Relaxed surfaces of Ta3VO8 (Cm)

Miller indices refer to the conventional cell with roughly a = 12.5 Å, b = 4.0 Å, c = 6.8 Å, beta = 106.6°. A slab's termination, or an adsorbate's site, needn't be the most stable one. Unless it was free, the lattice is the bulk crystal's, which may come from another functional.

A (001) slab (32 O, 12 Ta and 4 V atoms, net moment 0.4 μB), relaxed in RPBE with the first 20 atoms held:
48
Lattice="6.5533 0 0 2.5333 7.7387 0 0 0 26.0394" pbc="T T F"
Ta 2.843 1.212 11.606
Ta 4.109 5.081 11.606
O 3.323 3.197 11.82
Ta 1.315 3.853 11.772
O 4.589 7.066 11.82
Ta 2.582 7.723 11.772
O 0.788 1.884 11.988
O 2.054 5.754 11.988
O 4.686 0.609 12.169
O 5.953 4.478 12.169
O 6.512 0.016 13.941
O 2.809 1.222 13.871
O 7.778 3.885 13.941
O 4.076 5.092 13.871
V 0.892 1.854 14.265
O 5.425 2.508 14.333
V 2.159 5.723 14.265
O 6.692 6.377 14.333
Ta 4.546 0.657 14.365
Ta 5.813 4.526 14.365
O 4.731 0.592 7.397
O 2.937 3.32 7.411
O 5.999 4.461 7.397
O 4.204 7.192 7.411
V 2.819 1.222 7.807
O 0.773 1.888 7.847
V 4.086 5.093 7.806
O 2.04 5.757 7.845
Ta 6.398 0.059 8.004
Ta 7.665 3.928 8.004
O 2.916 1.188 9.78
O 4.184 5.057 9.78
O 6.305 0.082 9.908
O 7.573 3.952 9.909
O 4.518 0.672 16.335
O 1.143 1.787 16.323
O 5.662 4.552 16.347
O 2.278 5.676 16.286
Ta 1.123 1.843 18.113
Ta 2.121 5.796 18.06
Ta 4.691 0.525 18.155
Ta 5.699 4.481 18.187
O 5.616 2.455 18.5
O 7.755 3.867 18.531
O 0.117 0.087 18.632
O 6.686 6.234 18.607
O 2.84 1.203 18.669
O 3.986 5.087 18.669

A (001) slab with N added as an adsorbate (1 N, 32 O, 12 Ta and 4 V atoms), relaxed in RPBE with the first 34 atoms held:
49
Lattice="6.5533 0 0 2.5333 7.7387 0 0 0 26.0394" pbc="T T F"
O 4.731 0.592 6.147
O 5.999 4.461 6.147
O 2.937 3.32 6.161
O 4.204 7.192 6.161
V 2.819 1.222 6.557
O 0.773 1.888 6.597
V 4.086 5.093 6.556
O 2.04 5.757 6.595
Ta 6.398 0.059 6.754
Ta 7.665 3.928 6.754
O 2.916 1.188 8.53
O 4.184 5.057 8.53
O 6.305 0.082 8.658
O 7.573 3.952 8.659
Ta 2.843 1.212 10.356
Ta 4.109 5.081 10.356
Ta 1.315 3.853 10.522
Ta 2.582 7.723 10.522
O 3.323 3.197 10.57
O 4.589 7.066 10.57
O 0.788 1.884 10.738
O 2.054 5.754 10.738
O 4.686 0.609 10.919
O 5.953 4.478 10.919
O 2.809 1.222 12.621
O 4.076 5.092 12.621
O 6.512 0.016 12.691
O 7.778 3.885 12.691
V 0.892 1.854 13.015
V 2.159 5.723 13.015
Ta 4.546 0.657 13.115
O 5.425 2.508 13.083
Ta 5.813 4.526 13.115
O 6.692 6.377 13.083
O 2.535 5.987 14.95
O 4.244 0.513 15
O 5.819 4.579 15.021
O 0.958 1.831 15.084
O 4.549 2.75 16.556
O 2.121 3.811 16.599
Ta 2.346 5.614 16.706
Ta 4.395 0.979 16.799
Ta 1.085 2.005 16.915
Ta 5.669 4.588 16.963
O 7.021 6.087 17.185
O 6.22 0.52 17.315
O 2.642 1.031 17.625
O 4.089 5.517 17.612
N 6.586 3.301 17.965

A (001) slab with N added as an adsorbate (1 N, 32 O, 12 Ta and 4 V atoms, net moment 0.1 μB), relaxed in RPBE with the first 34 atoms held:
49
Lattice="6.5533 0 0 2.5333 7.7387 0 0 0 26.0394" pbc="T T F"
O 4.731 0.592 6.147
O 5.999 4.461 6.147
O 2.937 3.32 6.161
O 4.204 7.192 6.161
V 2.819 1.222 6.557
O 0.773 1.888 6.597
V 4.086 5.093 6.556
O 2.04 5.757 6.595
Ta 6.398 0.059 6.754
Ta 7.665 3.928 6.754
O 2.916 1.188 8.53
O 4.184 5.057 8.53
O 6.305 0.082 8.658
O 7.573 3.952 8.659
Ta 2.843 1.212 10.356
Ta 4.109 5.081 10.356
Ta 1.315 3.853 10.522
Ta 2.582 7.723 10.522
O 3.323 3.197 10.57
O 4.589 7.066 10.57
O 0.788 1.884 10.738
O 2.054 5.754 10.738
O 4.686 0.609 10.919
O 5.953 4.478 10.919
O 2.809 1.222 12.621
O 4.076 5.092 12.621
O 6.512 0.016 12.691
O 7.778 3.885 12.691
V 0.892 1.854 13.015
V 2.159 5.723 13.015
Ta 4.546 0.657 13.115
O 5.425 2.508 13.083
Ta 5.813 4.526 13.115
O 6.692 6.377 13.083
O 4.3 0.761 14.981
O 5.941 4.436 15.026
O 2.374 5.817 15.042
O 0.844 1.75 15.117
N 4.993 6.778 16.091
Ta 3.28 6.186 16.624
Ta 3.873 0.497 16.811
Ta 5.977 5.098 16.815
Ta 0.638 1.831 16.915
O 5.243 1.747 17.266
O 7.177 3.701 17.469
O 4.244 4.711 17.526
O 2.505 1.539 17.556
O 7.105 6.54 17.552
O 2.956 7.719 17.656

A (001) slab with N added as an adsorbate (1 N, 32 O, 12 Ta and 4 V atoms, net moment 0.1 μB), relaxed in RPBE with the first 34 atoms held:
49
Lattice="6.5533 0 0 2.5333 7.7387 0 0 0 26.0394" pbc="T T F"
O 4.731 0.592 6.147
O 5.999 4.461 6.147
O 2.937 3.32 6.161
O 4.204 7.192 6.161
V 2.819 1.222 6.557
O 0.773 1.888 6.597
V 4.086 5.093 6.556
O 2.04 5.757 6.595
Ta 6.398 0.059 6.754
Ta 7.665 3.928 6.754
O 2.916 1.188 8.53
O 4.184 5.057 8.53
O 6.305 0.082 8.658
O 7.573 3.952 8.659
Ta 2.843 1.212 10.356
Ta 4.109 5.081 10.356
Ta 1.315 3.853 10.522
Ta 2.582 7.723 10.522
O 3.323 3.197 10.57
O 4.589 7.066 10.57
O 0.788 1.884 10.738
O 2.054 5.754 10.738
O 4.686 0.609 10.919
O 5.953 4.478 10.919
O 2.809 1.222 12.621
O 4.076 5.092 12.621
O 6.512 0.016 12.691
O 7.778 3.885 12.691
V 0.892 1.854 13.015
V 2.159 5.723 13.015
Ta 4.546 0.657 13.115
O 5.425 2.508 13.083
Ta 5.813 4.526 13.115
O 6.692 6.377 13.083
O 4.371 0.756 15.009
O 5.889 4.48 15.013
O 2.38 5.767 15.028
O 0.863 1.765 15.126
O 5.031 6.847 15.951
Ta 3.351 6.212 16.554
Ta 6.015 5.091 16.84
Ta 3.972 0.609 16.851
Ta 0.689 1.861 16.923
O 5.282 1.827 17.353
O 7.219 3.722 17.477
N 4.293 4.82 17.504
O 2.535 1.575 17.551
O 6.984 6.65 17.62
O 2.971 7.736 17.594
